Relaxed crystal structures

HfTa2H4 (I41/a), relaxed in r2SCAN+rVV10:
{"group": "I4_1/a", "origin": 2, "cell": {"a": 5.719, "c": 8.143}, "sites": [["Hf", "4a", 0, 0.25, 0.125], ["Ta", "8d", 0, 0, 0.5], ["H", "16f", 0.1715, 0.0578, 0.9394]]}

HfTaTl5Te (P4/nmm), relaxed in r2SCAN+rVV10:
{"group": "P4/nmm", "origin": 2, "cell": {"a": 3.611, "c": 32.514}, "sites": [["Ta", "2c", 0.25, 0.25, 0.0218], ["Hf", "2c", 0.25, 0.25, 0.9281], ["Te", "2c", 0.25, 0.25, 0.115], ["Tl", "2c", 0.25, 0.25, 0.8044], ["Tl", "2c", 0.25, 0.25, 0.2619], ["Tl", "2c", 0.25, 0.25, 0.6719], ["Tl", "2c", 0.25, 0.25, 0.3969], ["Tl", "2c", 0.25, 0.25, 0.5341]]}

HfTaPb5Te (P4/nmm), relaxed in r2SCAN+rVV10:
{"group": "P4/nmm", "origin": 2, "cell": {"a": 3.562, "c": 35.294}, "sites": [["Ta", "2c", 0.25, 0.25, 0.0205], ["Hf", "2c", 0.25, 0.25, 0.9332], ["Te", "2c", 0.25, 0.25, 0.1076], ["Pb", "2c", 0.25, 0.25, 0.8059], ["Pb", "2c", 0.25, 0.25, 0.2579], ["Pb", "2c", 0.25, 0.25, 0.6706], ["Pb", "2c", 0.25, 0.25, 0.397], ["Pb", "2c", 0.25, 0.25, 0.5339]]}

HfTaHg5Te (P4/nmm), relaxed in r2SCAN+rVV10:
{"group": "P4/nmm", "origin": 2, "cell": {"a": 3.605, "c": 30.148}, "sites": [["Ta", "2c", 0.25, 0.25, 0.0234], ["Hf", "2c", 0.25, 0.25, 0.9219], ["Te", "2c", 0.25, 0.25, 0.124], ["Hg", "2c", 0.25, 0.25, 0.7906], ["Hg", "2c", 0.25, 0.25, 0.2743], ["Hg", "2c", 0.25, 0.25, 0.6603], ["Hg", "2c", 0.25, 0.25, 0.404], ["Hg", "2c", 0.25, 0.25, 0.5319]]}

HfTaPb5Te (P4/nmm), relaxed in PBEsol:
{"group": "P4/nmm", "origin": 2, "cell": {"a": 3.547, "c": 34.675}, "sites": [["Ta", "2c", 0.25, 0.25, 0.0206], ["Hf", "2c", 0.25, 0.25, 0.9324], ["Te", "2c", 0.25, 0.25, 0.1091], ["Pb", "2c", 0.25, 0.25, 0.8096], ["Pb", "2c", 0.25, 0.25, 0.2561], ["Pb", "2c", 0.25, 0.25, 0.6731], ["Pb", "2c", 0.25, 0.25, 0.3959], ["Pb", "2c", 0.25, 0.25, 0.5347]]}

HfTaPb5Te (P4/nmm), relaxed in r2SCAN+rVV10:
{"group": "P4/nmm", "origin": 2, "cell": {"a": 3.583, "c": 34.554}, "sites": [["Te", "2c", 0.25, 0.25, 0.0453], ["Hf", "2c", 0.25, 0.25, 0.9128], ["Ta", "2c", 0.25, 0.25, 0.1315], ["Pb", "2c", 0.25, 0.25, 0.8213], ["Pb", "2c", 0.25, 0.25, 0.2582], ["Pb", "2c", 0.25, 0.25, 0.6747], ["Pb", "2c", 0.25, 0.25, 0.3952], ["Pb", "2c", 0.25, 0.25, 0.535]]}

TaPb (P4/mmm), relaxed in r2SCAN+rVV10:
{"group": "P4/mmm", "cell": {"a": 3.409, "c": 20.346}, "sites": [["Ta", "1a", 0, 0, 0], ["Ta", "2h", 0.5, 0.5, 0.0791], ["Ta", "2g", 0, 0, 0.1487], ["Pb", "2h", 0.5, 0.5, 0.2431], ["Pb", "2g", 0, 0, 0.376], ["Pb", "1d", 0.5, 0.5, 0.5]]}

HfTaPb5Te (Pmmn), relaxed in r2SCAN+rVV10:
{"group": "Pmmn", "origin": 2, "cell": {"a": 3.55, "b": 3.548, "c": 36.048}, "sites": [["Ta", "2a", 0.25, 0.25, 0.0203], ["Hf", "2a", 0.25, 0.25, 0.9343], ["Te", "2a", 0.25, 0.25, 0.106], ["Pb", "2b", 0.25, 0.75, 0.802], ["Pb", "2b", 0.25, 0.75, 0.2612], ["Pb", "2b", 0.25, 0.75, 0.6683], ["Pb", "2b", 0.25, 0.75, 0.3982], ["Pb", "2b", 0.25, 0.75, 0.5327]]}
